Relaxed surfaces of AlGa7Zn2Ir4Co6 (C2/m)

Miller indices refer to the conventional cell with roughly a = 8.2 Å, b = 11.7 Å, c = 10.4 Å, beta = 101.2°. A slab's termination, or an adsorbate's site, needn't be the most stable one. Unless it was free, the lattice is the bulk crystal's, which may come from another functional.

A (001) slab (4 Al, 24 Co, 28 Ga, 16 Ir and 8 Zn atoms, net moment 0.2 μB), relaxed in PBEsol:
80
Lattice="7.1804 0 0 -2.4783 6.7392 0 0 0 32.5809" pbc="T T F"
Zn 4.149 0.863 6.863
Zn -0.622 4.192 6.863
Ga 4.115 5.897 6.897
Al 1.764 2.528 7.041
Ir 6.556 1.666 7.262
Ir 4.152 3.389 7.261
Ir 1.747 5.066 7.261
Ir -0.699 6.728 7.262
Co 2.964 1.69 9.239
Ga 5.354 2.528 9.239
Co 0.563 3.365 9.239
Co 5.315 5.059 9.247
Ga 0.524 5.897 9.239
Co 2.914 6.735 9.247
Ga 0.589 0.845 9.259
Ga 2.938 4.21 9.258
Ga 4.178 0.843 11.163
Co 6.553 1.694 11.198
Ga 1.763 2.527 11.169
Co 4.152 3.363 11.197
Ga -0.651 4.212 11.163
Co 1.723 5.058 11.197
Ga 4.115 5.897 11.166
Co -0.672 6.735 11.198
Co 5.388 0 13.129
Ga 0.578 0.828 13.112
Co 2.963 1.688 13.131
Ga 5.351 2.529 13.139
Co 0.562 3.364 13.131
Ga 2.95 4.227 13.113
Co -1.859 5.057 13.129
Ga 0.527 5.896 13.139
Ir 1.78 0.011 15.202
Zn 4.188 0.834 15.196
Ir -0.604 1.674 15.202
Ga 1.761 2.524 15.171
Ir 4.13 3.379 15.199
Zn -0.663 4.219 15.196
Ir 1.746 5.042 15.199
Al 4.116 5.899 15.198
Al 0.586 0.84 17.383
Ir 2.956 1.697 17.382
Zn 5.365 2.52 17.385
Ir 0.572 3.36 17.382
Ga 2.941 4.215 17.41
Ir 5.307 5.065 17.379
Zn 0.514 5.905 17.385
Ir 2.922 6.729 17.379
Ga 4.175 0.844 19.442
Ga -0.649 4.21 19.442
Co 1.792 0 19.452
Co -0.619 1.682 19.452
Ga 1.753 2.512 19.468
Co 4.14 3.375 19.45
Co 1.739 5.051 19.45
Ga 4.124 5.911 19.469
Co 5.374 0.004 21.383
Ga 0.587 0.842 21.415
Co 2.979 1.681 21.384
Ga 5.353 2.527 21.418
Co 0.55 3.376 21.384
Ga 2.939 4.212 21.412
Co -1.851 5.046 21.383
Ga 0.524 5.896 21.418
Co 1.788 0.004 23.334
Ga 4.178 0.842 23.342
Co -0.613 1.68 23.334
Ga 1.765 2.529 23.323
Co 4.139 3.374 23.342
Ga -0.651 4.212 23.342
Co 1.738 5.049 23.342
Ga 4.113 5.894 23.321
Ir 5.401 0.011 25.319
Ir 2.955 1.673 25.319
Ir 0.55 3.351 25.319
Ir -1.854 5.073 25.319
Al 2.939 4.212 25.54
Ga 0.588 0.842 25.684
Zn 5.324 2.547 25.718
Zn 0.553 5.876 25.718

A (11-1) slab (4 Al, 24 Co, 28 Ga, 16 Ir and 8 Zn atoms, net moment 2.1 μB), relaxed in PBEsol with the first 30 atoms held:
80
Lattice="7.1804 0 0 3.5248 11.3999 0 0 0 26.2449" pbc="T T F"
Ga 6.53 8.2 10.926
Co 7.729 6.075 11.044
Ga 1.752 3.961 11.129
Ir 2.956 1.73 11.322
Zn 7.713 10.788 11.519
Co 8.915 8.563 11.688
Ga 2.938 6.443 11.798
Co 4.139 4.332 11.91
Zn 5.364 2.099 12.059
Ir 10.101 11.166 12.269
Ga 4.103 8.918 12.436
Co 5.331 6.817 12.544
Ga 6.531 4.691 12.662
Ir 7.752 2.467 12.814
Ga 1.761 0.116 13.044
Co 6.487 9.313 13.201
Ga 7.704 7.193 13.306
Co 1.74 5.073 13.41
Ga 2.941 2.871 13.568
Ir 4.13 0.519 13.798
Ga 8.876 9.695 13.95
Co 2.896 7.57 14.067
Ga 4.124 5.469 14.176
Ir 5.307 3.22 14.342
Zn 6.518 0.887 14.553
Co 4.088 10.055 14.702
Ga 5.289 7.943 14.814
Co 6.492 5.824 14.924
Zn 7.694 3.599 15.093
Ir 1.746 1.256 15.289
Ga 3.17 4.253 7.373
Co 2.082 6.457 7.486
Ga 8.867 11.118 7.513
Co 4.396 2.197 7.666
Ga 4.441 6.808 7.814
Ir 2.932 8.875 7.87
Ga 6.75 2.537 8.044
Co 5.434 4.617 8.222
Zn 5.373 9.334 8.225
Ir 0.498 0.224 8.303
Ga 7.776 4.969 8.661
Zn 2.927 0.558 8.792
Co 6.61 7.097 8.771
Co 1.847 2.841 8.916
Ir 7.66 9.679 9.213
Ga 8.909 7.519 9.521
Co 2.968 5.393 9.595
Ir 5.313 0.981 9.803
Ga 4.195 3.269 9.758
Al 10.09 10.099 10
Co 4.155 7.864 10.207
Ga 5.353 5.743 10.32
Co 6.597 3.593 10.421
Al 0.562 1.337 10.512
Ir 5.312 10.426 10.729
Co 7.65 8.287 15.527
Ga 6.484 10.413 15.471
Ga 8.876 6.144 15.644
Ir 2.914 3.952 15.868
Al 4.158 1.64 16.055
Ga 2.882 8.633 16.214
Co 8.89 10.795 16.154
Co 4.093 6.518 16.377
Al 5.304 4.291 16.576
Ir 6.597 1.967 16.842
Co 5.242 9.031 17.053
Ga 4.145 11.175 17.135
Ga 6.495 6.954 17.268
Ir 7.702 4.728 17.393
Co 2.985 0.143 17.579
Zn 1.752 2.398 17.785
Co 8.849 7.26 17.754
Ga 7.544 9.372 17.909
Ir 4.182 2.709 18.269
Co 9.89 9.646 18.281
Ga 5.234 0.43 18.437
Zn 2.782 4.999 18.39
Ir 5.185 5.461 18.679
Ga 3.911 7.597 18.656
Ga 6.453 3.342 19.036

A (110) slab (4 Al, 24 Co, 28 Ga, 16 Ir and 8 Zn atoms, net moment 4.9 μB), relaxed in PBEsol with the first 31 atoms held:
80
Lattice="7.1804 0 0 -1.1773 10.3578 0 0 0 27.9554" pbc="T T F"
Co 5.374 5.041 11.491
Al 0.586 0.94 11.659
Co 1.785 6.962 11.805
Ga 4.175 2.973 11.999
Ir 5.398 9.011 12.128
Ga 0.586 4.909 12.316
Ir 2.956 0.8 12.505
Ga 4.174 6.835 12.635
Co 6.563 2.849 12.826
Ga 0.584 8.843 12.961
Co 2.976 4.768 13.142
Zn 5.364 0.671 13.318
Co -0.614 6.689 13.456
Ga 1.752 2.725 13.649
Ir 2.953 8.731 13.809
Ga 5.353 4.63 13.978
Ir 0.572 0.529 14.146
Ga 1.772 6.535 14.307
Co 4.139 2.571 14.499
Zn 5.341 8.589 14.637
Co 0.549 4.492 14.813
Ga 2.941 0.417 14.994
Co 4.143 6.411 15.129
Ga 6.531 2.425 15.32
Ir 0.568 8.46 15.451
Ga 2.938 4.351 15.64
Ir 5.307 0.249 15.827
Ga -0.65 6.287 15.957
Co 1.74 2.298 16.151
Al 2.939 8.32 16.296
Co 5.331 4.219 16.464
Ir 5.412 9.694 7.435
Ga 4.17 7.586 7.671
Zn 0.689 9.884 7.855
Ga 5.239 1.417 8.149
Co 6.585 3.448 8.172
Co 3.151 5.519 8.47
Ga 1.913 3.456 8.616
Co -0.611 7.668 8.569
Ir 2.983 9.54 8.797
Ga 5.511 5.475 8.878
Ir 0.535 1.379 9.12
Ga 1.769 7.346 9.169
Co 4.302 3.393 9.491
Zn 2.966 1.254 9.808
Co 0.645 5.297 9.8
Al 5.371 9.45 9.752
Co 4.217 7.192 10.21
Ga 6.629 3.244 10.473
Ir 0.615 9.297 10.47
Ga 2.992 5.138 10.738
Ir 5.338 1.081 10.824
Ga -0.58 7.078 10.951
Co 1.804 3.077 11.198
Zn 3 9.127 11.277
Zn 0.518 0.122 16.68
Co 1.721 6.181 16.772
Ga 4.131 2.166 17.017
Ir 5.36 8.178 17.13
Ga 0.528 4.129 17.232
Ga 4.089 6.026 17.514
Ir 1.734 10.316 17.484
Co 6.5 2.071 17.761
Co 2.903 3.959 18.026
Zn 0.54 8.028 18.149
Al 4.139 10.167 18.215
Co 6.426 5.889 18.464
Ga 1.714 1.85 18.692
Ir 2.966 7.89 18.832
Ga 5.326 3.827 19.086
Ir -0.671 10.048 19.17
Co 4.115 1.696 19.437
Ga 1.557 5.889 19.386
Co 0.533 3.732 19.526
Co 4.023 5.702 19.813
Ga 5.368 7.819 19.809
Zn 1.668 9.805 20.094
Ga 6.621 1.726 20.347
Ga 2.84 3.606 20.413
Ir 4.128 10.033 20.537

A (111) slab (4 Al, 24 Co, 28 Ga, 16 Ir and 8 Zn atoms, net moment 3.9 μB), relaxed in PBEsol with the first 30 atoms held:
80
Lattice="7.1804 0 0 1.301 13.2455 0 0 0 24.1902" pbc="T T F"
Ir 4.224 0.237 10.41
Co 6.691 10.804 10.4
Ir 3.05 2.992 10.501
Co 1.86 5.66 10.524
Co 7.853 8.226 10.469
Ga 1.879 10.266 11.03
Ga 3.065 7.698 11.116
Al 7.895 12.938 11.071
Ga 5.419 2.469 11.178
Ga 4.231 5.141 11.173
Co 4.263 9.73 11.704
Ir 3.082 12.399 11.729
Ir 0.605 1.906 11.814
Co 6.617 4.58 11.831
Co 5.454 7.162 11.76
Ga 0.65 6.623 12.413
Ga 6.652 9.204 12.36
Zn 5.489 11.869 12.36
Zn 2.992 1.376 12.466
Ga 1.829 4.042 12.467
Co 1.864 8.665 12.996
Ir 7.877 11.34 13.013
Ir 5.4 0.847 13.098
Co 4.218 3.515 13.122
Co 3.027 6.084 13.067
Ga 3.062 10.777 13.649
Ga 5.417 5.547 13.711
Ga 4.251 8.105 13.654
Al 0.586 0.308 13.755
Ga 6.603 2.979 13.796
Zn 6.742 3.115 7.157
Ga 0.902 0.249 7.297
Zn 5.522 5.803 7.268
Ga 4.548 8.273 7.402
Ga 3.348 10.884 7.373
Ir 1.853 2.423 7.905
Ir 0.673 5.205 7.991
Co 4.376 12.892 8.014
Co 6.734 7.742 8.132
Co 5.54 10.302 8.075
Ga 4.2 1.842 8.236
Ga 6.722 12.348 8.33
Al 3.015 4.601 8.428
Ga 1.946 7.244 8.396
Ga 7.9 9.791 8.393
Ir 6.514 1.267 9.011
Ir 5.33 4.031 9.109
Co 1.871 11.82 9.094
Co 4.213 6.679 9.231
Co 3.054 9.231 9.155
Zn 1.779 0.778 9.799
Zn 0.606 3.518 9.849
Ga 4.312 11.315 9.842
Ga 6.635 6.13 9.924
Ga 5.475 8.73 9.895
Co 0.615 5.039 14.345
Co 6.617 7.582 14.292
Ir 5.448 10.254 14.319
Co 1.774 2.453 14.43
Ir 4.269 13.002 14.442
Ga 1.885 7.102 14.928
Zn 7.884 9.674 14.927
Ga 4.215 1.976 15.039
Ga 3.051 4.546 15.04
Zn 6.714 12.5 15.131
Co 4.234 6.572 15.51
Co 6.513 1.412 15.623
Co 5.378 4.016 15.555
Ir 3.101 9.189 15.648
Ir 1.905 11.858 15.711
Ga 0.354 3.42 16.447
Al 5.384 8.595 16.372
Ga 1.489 0.77 16.488
Ga 6.366 5.979 16.459
Co 2.686 2.817 16.633
Co 1.559 5.476 16.625
Ga 4.249 11.29 16.576
Co 3.885 0.39 16.738
Ir 7.73 7.998 16.751
Ir 6.658 10.684 16.828
